Relaxed structures: MnSb4Se7

One point defect at a time was put into MnSb4Se7: Sb vacancy (6-fold site); O interstitial; Cu interstitial. The perfect cell has 36 atoms. Its lattice was held, and the atoms relaxed.

A neutral Sb vacancy (6-fold site) in MnSb4Se7 (C2/m), 36-atom cell, spin-polarized, not the ground state, relaxed in r2SCAN:
35
Lattice="6.692 -6.0457 -0.0231 -6.692 -6.0457 0.0231 3.301 0 -12.3096" pbc="T T T"
Mn 3.519 -8.212 -12.263
Mn 3.519 -3.88 -12.263
Mn -3.216 -6.046 -12.065
Se 5.051 -6.046 -11.73
Se 5.296 -10.117 -11.647
Se 5.296 -1.974 -11.647
Sb 0.394 -6.046 -10.501
Sb 0.757 -10.07 -10.382
Sb 0.757 -2.022 -10.382
Se 2.428 -8.045 -9.945
Se 2.428 -4.047 -9.945
Se 9.172 -6.046 -9.765
Se -1.642 -8.119 -7.796
Se 5.33 -6.046 -7.762
Se -1.642 -3.972 -7.796
Sb 3.512 -8.13 -6.934
Se 1.193 -6.046 -6.877
Sb 3.512 -3.961 -6.934
Se 1.496 -9.833 -6.178
Se 1.496 -2.258 -6.178
Sb -0.237 -7.985 -5.596
Sb -0.237 -4.107 -5.596
Sb 6.306 -6.046 -5.316
Se 4.581 -7.969 -4.497
Se 4.581 -4.122 -4.497
Se -2.814 -6.046 -4.017
Se 0.97 -8.082 -2.362
Se 0.97 -4.009 -2.362
Se -5.654 -6.046 -2.161
Sb -3.623 -7.804 -2.052
Sb -3.623 -4.287 -2.052
Sb 2.58 -6.046 -1.906
Se -1.867 -6.046 -0.603
Se -1.567 -10.1 -0.496
Se -1.567 -1.991 -0.496

A neutral Sb vacancy (6-fold site) in MnSb4Se7 (C2/m), 36-atom cell, spin-polarized, not the ground state, relaxed in PBEsol:
35
Lattice="6.5357 -5.9898 0.0147 -6.5357 -5.9898 -0.0147 3.1564 0 -11.665" pbc="T T T"
Mn -3.237 -5.99 -11.493
Se 5.018 -10.029 -11.048
Se 4.954 -5.99 -11.015
Se 5.018 -1.951 -11.048
Sb 0.457 -5.99 -9.776
Sb 0.558 -9.998 -9.61
Sb 0.558 -1.981 -9.61
Se 2.365 -7.972 -9.39
Se 2.365 -4.008 -9.39
Se 8.912 -5.99 -9.132
Se -1.706 -8.025 -7.521
Se -1.706 -3.955 -7.521
Se 5.042 -5.99 -7.43
Sb 3.345 -8.028 -6.522
Se 1.076 -5.99 -6.494
Sb 3.345 -3.952 -6.522
Se 1.242 -9.872 -6.14
Se 1.242 -2.107 -6.14
Sb -0.411 -7.947 -5.233
Sb -0.411 -4.033 -5.233
Sb 6.287 -5.99 -5.013
Se -2.642 -5.99 -4.06
Se 4.416 -7.957 -4.024
Se 4.416 -4.022 -4.024
Se 1.09 -8.027 -2.301
Se 1.09 -3.953 -2.301
Se -5.515 -5.99 -2.177
Sb -3.478 -7.812 -2.07
Sb -3.478 -4.167 -2.07
Sb 2.86 -5.99 -1.802
Se -1.595 -5.99 -0.553
Se -1.574 -10.043 -0.438
Se -1.574 -1.936 -0.438
Mn 0.217 -8.086 -0.005
Mn 0.217 -3.893 -0.005

A neutral O interstitial in MnSb4Se7 (C2/m), 36-atom cell, spin-polarized, not the ground state, relaxed in r2SCAN:
37
Lattice="6.692 -6.0457 -0.0231 -6.692 -6.0457 0.0231 3.301 0 -12.3096" pbc="T T T"
Se 5.17 -2.015 -11.828
Se 5.274 -10.12 -11.634
Se 5.274 -6.002 -11.634
Sb 0.761 -10.112 -10.412
Sb 0.761 -6.01 -10.412
Sb 0.744 -2.015 -10.217
Se 2.532 -8.061 -9.915
Se 9.216 -6.069 -9.947
Se 2.524 -4.007 -9.924
Se 4.606 -5.894 -7.68
Se -2.086 -4.182 -7.657
Se 0.914 -2.015 -7.306
Se -2.258 -8.061 -7.196
Se 0.768 -9.986 -7.105
Se 0.768 -6.136 -7.105
Sb 3.249 -8.061 -6.951
Sb -3.696 -6.38 -5.674
Sb 6.241 -6.071 -5.675
Sb -0.451 -4.005 -5.652
Sb 2.996 -3.697 -5.697
Sb -0.202 -8.061 -5.534
Se 4.482 -8.061 -4.565
O 2.633 -2.015 -4.562
Se 4.992 -4.194 -4.073
Se -1.7 -5.882 -4.05
Se 1.102 -4.065 -2.455
Se 1.272 -8.061 -2.372
Se -5.59 -6.011 -2.431
Sb 2.755 -2.015 -2.166
Sb 3.046 -6.096 -1.7
Sb -3.646 -3.98 -1.677
Se -1.753 -2.015 -0.606
Se -1.549 -10.109 -0.535
Se -1.549 -6.013 -0.535
Mn 0.216 -8.061 -0.017
Mn -6.488 -6.054 -0.005
Mn 0.204 -4.022 -0.029

A neutral O interstitial in MnSb4Se7 (C2/m), 36-atom cell, spin-polarized, not the ground state, relaxed in PBEsol:
37
Lattice="6.5357 -5.9898 0.0147 -6.5357 -5.9898 -0.0147 3.1564 0 -11.665" pbc="T T T"
Mn -3.164 -6.06 -11.635
Mn 3.371 -3.923 -11.621
Se 4.985 -1.997 -11.064
Se 5.043 -9.983 -10.95
Se 5.043 -5.99 -10.95
Sb 0.564 -1.997 -9.817
Sb 0.538 -10.041 -9.723
Sb 0.538 -5.932 -9.723
Se 2.36 -7.986 -9.436
Se 8.921 -6.019 -9.304
Se 2.386 -3.964 -9.319
Se 4.498 -5.616 -7.315
Se -2.038 -4.367 -7.33
Se -2.11 -7.986 -7.088
Se 0.698 -1.997 -6.952
Sb 3.133 -7.986 -6.672
Se 0.966 -9.84 -6.528
Se 0.966 -6.132 -6.528
Sb -3.604 -6.233 -5.72
Sb 2.932 -3.75 -5.706
Sb -0.475 -3.918 -5.259
Sb 6.061 -6.065 -5.244
Sb -0.302 -7.986 -5.089
O 2.481 -1.997 -4.44
Se 4.35 -7.986 -4.151
Se -1.849 -5.806 -3.757
Se 4.687 -4.178 -3.742
Sb -3.703 -7.986 -2.4
Se 1.195 -7.986 -2.305
Se -5.463 -5.93 -2.324
Se 1.072 -4.053 -2.31
Sb 3.022 -5.967 -1.698
Sb -3.514 -4.016 -1.712
Se -1.552 -1.997 -0.693
Se -1.505 -10.071 -0.477
Se -1.505 -5.902 -0.477
Mn 0.177 -7.986 -0.056

A neutral Cu interstitial in MnSb4Se7 (C2/m), 36-atom cell, spin-polarized, not the ground state, relaxed in r2SCAN:
37
Lattice="6.692 -6.0457 -0.0231 -6.692 -6.0457 0.0231 3.301 0 -12.3096" pbc="T T T"
Mn -3.35 -6.048 -12.285
Se 5.111 -6.063 -11.901
Se 5.188 -2.033 -11.764
Se 5.168 -10.101 -11.734
Sb 7.22 -4.103 -10.59
Sb 0.52 -6.136 -10.547
Sb 0.7 -2.087 -10.358
Se 2.271 -8.121 -9.941
Se 9.044 -6.035 -9.875
Se 2.372 -4.125 -9.866
Se 5.118 -5.936 -7.859
Se -1.636 -3.936 -7.877
Se -1.452 -8.004 -7.809
Sb 3.316 -7.898 -6.993
Sb 3.522 -3.819 -7.004
Sb -3.375 -5.798 -6.908
Se 1.317 -1.906 -6.394
Se 1.463 -10.049 -6.227
Se 1.459 -5.972 -6.025
Sb 6.371 -5.934 -5.449
Sb -0.444 -3.742 -5.405
Sb -0.436 -7.793 -5.294
Se 4.43 -7.995 -4.553
Se 4.421 -3.973 -4.468
Se -2.2 -5.96 -4.44
Cu 2.224 -4.953 -3.963
Se 0.712 -3.685 -2.609
Se 0.991 -8.217 -2.502
Se -5.676 -6.019 -2.464
Sb 2.883 -6.423 -1.962
Sb 2.664 -2.028 -1.97
Sb -3.912 -4.108 -1.844
Se -1.774 -10.157 -0.646
Se -1.792 -6.075 -0.635
Se -1.644 -2.108 -0.46
Mn 0.003 -8.127 -0.057
Mn 0.05 -4.118 -0.038

A neutral Cu interstitial in MnSb4Se7 (C2/m), 36-atom cell, spin-polarized, not the ground state, relaxed in PBEsol:
37
Lattice="6.5357 -5.9898 0.0147 -6.5357 -5.9898 -0.0147 3.1564 0 -11.665" pbc="T T T"
Se 4.899 -9.976 -11.096
Se 4.839 -6.001 -11.058
Se 4.878 -1.988 -11.089
Sb 0.207 -5.981 -9.864
Sb 6.799 -3.993 -9.78
Sb 6.812 -7.999 -9.696
Se 2.085 -7.973 -9.365
Se 2.12 -3.989 -9.361
Se 8.65 -5.977 -9.314
Se -1.498 -3.93 -7.657
Se -1.426 -7.89 -7.601
Se 5.056 -5.948 -7.614
Sb 3.302 -7.944 -6.699
Sb 3.402 -3.863 -6.727
Sb -3.267 -5.907 -6.65
Se 1.446 -9.93 -5.926
Se 1.423 -5.911 -5.94
Se 1.473 -1.944 -5.935
Sb -0.312 -7.866 -5.062
Sb 6.214 -5.941 -5.103
Sb -0.445 -3.856 -5.094
Se 4.377 -7.898 -4.132
Se -2.084 -5.919 -4.124
Se 4.447 -3.957 -4.096
Cu 2.259 -4.936 -3.967
Se 0.98 -8.024 -2.366
Se -5.591 -5.974 -2.402
Se 0.842 -3.835 -2.404
Sb -3.772 -7.978 -1.903
Sb -3.737 -4.039 -1.919
Sb 2.962 -6.201 -1.753
Se -1.838 -9.995 -0.598
Se -1.796 -5.988 -0.62
Se -1.803 -2.015 -0.545
Mn -0.063 -7.988 -0.041
Mn 6.503 -5.965 -0.001
Mn 0.027 -4.107 -0.004
